Relaxed crystal structures

LiZrRuSn (F-43m), relaxed in r2SCAN:
{"group": "F-43m", "cell": {"a": 6.458}, "sites": [["Zr", "4a", 0, 0, 0], ["Sn", "4b", 0.5, 0.5, 0.5], ["Ru", "4c", 0.25, 0.25, 0.25], ["Li", "4d", 0.75, 0.75, 0.75]]}

LiScIrSn (F-43m), relaxed in r2SCAN:
{"group": "F-43m", "cell": {"a": 6.451}, "sites": [["Sc", "4a", 0, 0, 0], ["Sn", "4b", 0.5, 0.5, 0.5], ["Ir", "4c", 0.25, 0.25, 0.25], ["Li", "4d", 0.75, 0.75, 0.75]]}

LiScRhSn (F-43m), relaxed in PBE:
{"group": "F-43m", "cell": {"a": 6.482}, "sites": [["Sc", "4a", 0, 0, 0], ["Sn", "4b", 0.5, 0.5, 0.5], ["Rh", "4c", 0.25, 0.25, 0.25], ["Li", "4d", 0.75, 0.75, 0.75]]}

LiScRuSn (F-43m), relaxed in PBE:
{"group": "F-43m", "cell": {"a": 6.482}, "sites": [["Sc", "4a", 0, 0, 0], ["Sn", "4b", 0.5, 0.5, 0.5], ["Ru", "4c", 0.25, 0.25, 0.25], ["Li", "4d", 0.75, 0.75, 0.75]]}

LiZrOsSn (F-43m), relaxed in r2SCAN:
{"group": "F-43m", "cell": {"a": 6.477}, "sites": [["Zr", "4a", 0, 0, 0], ["Sn", "4b", 0.5, 0.5, 0.5], ["Os", "4c", 0.25, 0.25, 0.25], ["Li", "4d", 0.75, 0.75, 0.75]]}

LiRh2Sn (Fm-3m), relaxed in PBE:
{"group": "Fm-3m", "cell": {"a": 6.198}, "sites": [["Li", "4b", 0.5, 0.5, 0.5], ["Rh", "8c", 0.25, 0.25, 0.25], ["Sn", "4a", 0, 0, 0]]}

LiRhPdSn (F-43m), relaxed in r2SCAN:
{"group": "F-43m", "cell": {"a": 6.21}, "sites": [["Sn", "4a", 0, 0, 0], ["Li", "4b", 0.5, 0.5, 0.5], ["Rh", "4c", 0.25, 0.25, 0.25], ["Pd", "4d", 0.75, 0.75, 0.75]]}

LiThRuSn (F-43m), relaxed in r2SCAN:
{"group": "F-43m", "cell": {"a": 6.813}, "sites": [["Th", "4a", 0, 0, 0], ["Sn", "4b", 0.5, 0.5, 0.5], ["Ru", "4c", 0.25, 0.25, 0.25], ["Li", "4d", 0.75, 0.75, 0.75]]}

LiScCoSn (F-43m), relaxed in r2SCAN:
{"group": "F-43m", "cell": {"a": 6.344}, "sites": [["Sc", "4a", 0, 0, 0], ["Sn", "4b", 0.5, 0.5, 0.5], ["Co", "4c", 0.25, 0.25, 0.25], ["Li", "4d", 0.75, 0.75, 0.75]]}
